Relaxed point defects in K2ZrGe2O7 (C2/c)

Each is one defect in a periodic cell, named by the atoms that it adds and removes. Nearby atoms may have rearranged, and its site needn't be the most stable one. Unless it was free, the lattice is the bulk crystal's, which may come from another functional.

One O vacancy (Ge16K16O55Zr8), relaxed in HSE06:
95
Lattice="0 -11.1528 0 10.0022 5.5764 0.0443 -3.352 0 12.6007" pbc="T T T"
Zr 7.514 -1.395 0.038
Zr 2.459 -9.76 0.069
Zr 7.506 4.189 0.138
O 3.452 -8.037 0.602
O 3.523 -2.473 0.572
O 8.56 0.306 0.565
O 8.469 -5.363 1.09
O 5.861 -6.531 1.322
O 0.906 -3.698 1.27
O 5.906 -0.866 1.258
O 0.887 -9.381 1.415
Ge 4.23 -1.225 1.542
Ge 4.17 -6.815 1.584
O 3.314 -5.301 1.615
O 8.346 -2.499 1.617
O 3.316 0.25 1.636
Ge 9.224 1.521 1.592
O 8.302 2.989 1.686
Ge 9.199 -4.008 1.934
K 0.895 -6.775 2.241
K 5.857 -3.993 2.209
K 0.878 -1.193 2.202
K 5.86 1.616 2.3
O 4.097 -7.574 3.194
O -0.838 -4.842 3.15
O 4.229 -1.997 3.151
K 2.467 -3.961 4.044
K 7.431 -1.199 4.104
K 2.47 1.584 4.136
K 7.448 4.384 4.142
Ge -0.873 -9.584 4.411
O -0.02 -8.075 4.728
O 5.01 -5.326 4.709
O 0.024 -2.587 4.658
O 5.012 0.275 4.729
Ge 4.096 -6.802 4.803
Ge -0.898 -4.055 4.752
Ge 4.156 -1.238 4.76
O 7.439 -3.805 4.93
O 2.465 -0.954 5.022
O 2.42 -6.442 5.087
O 7.421 1.879 5.075
O -0.142 0.213 5.255
O 4.874 -2.461 5.742
O -0.234 -5.27 5.779
O 4.803 3.103 5.772
Zr 0.821 -1.387 6.207
Zr 0.812 -6.972 6.307
Zr 5.867 -4.183 6.275
Zr 5.825 1.395 6.338
O 1.87 -8.65 6.868
O 6.85 -5.881 6.895
O 1.843 -3.066 6.874
O 6.856 -0.303 6.904
O 4.24 -4.643 7.523
O -0.784 -1.818 7.476
O -0.743 -7.435 7.615
O 4.214 0.903 7.586
Ge 2.551 -4.328 7.826
O 1.564 -0.203 7.81
O 1.662 -5.82 7.909
O 6.705 -3.061 7.879
Ge 7.562 -1.547 7.878
Ge 2.525 1.245 7.853
O 6.657 2.527 7.932
Ge 7.536 4.025 7.869
K -0.822 -9.957 8.547
K -0.784 -4.376 8.513
K 4.228 -1.609 8.55
K 4.169 -7.159 8.568
O -2.514 -6.375 9.451
O 2.529 -3.599 9.465
O -2.514 -0.813 9.451
O 2.445 1.977 9.48
K 0.746 -7.185 10.395
K 5.796 -4.381 10.398
K 0.805 -1.583 10.377
K 5.758 1.201 10.432
O -1.683 -3.05 11.013
O 3.312 -0.243 11.037
O -1.731 -8.637 11.067
Ge -2.588 -7.123 11.067
O 3.41 -5.78 11.135
Ge 2.449 -4.331 11.092
Ge -2.562 -1.552 11.077
Ge 2.423 1.248 11.119
O 5.717 -1.858 11.33
O 0.76 -4.673 11.359
O 0.735 0.934 11.422
O 5.758 3.758 11.469
O -1.882 -5.879 12.041
O 3.104 -3.073 12.078
O -1.876 -0.304 12.051
O 3.131 2.51 12.071
Zr -0.851 -4.181 12.607
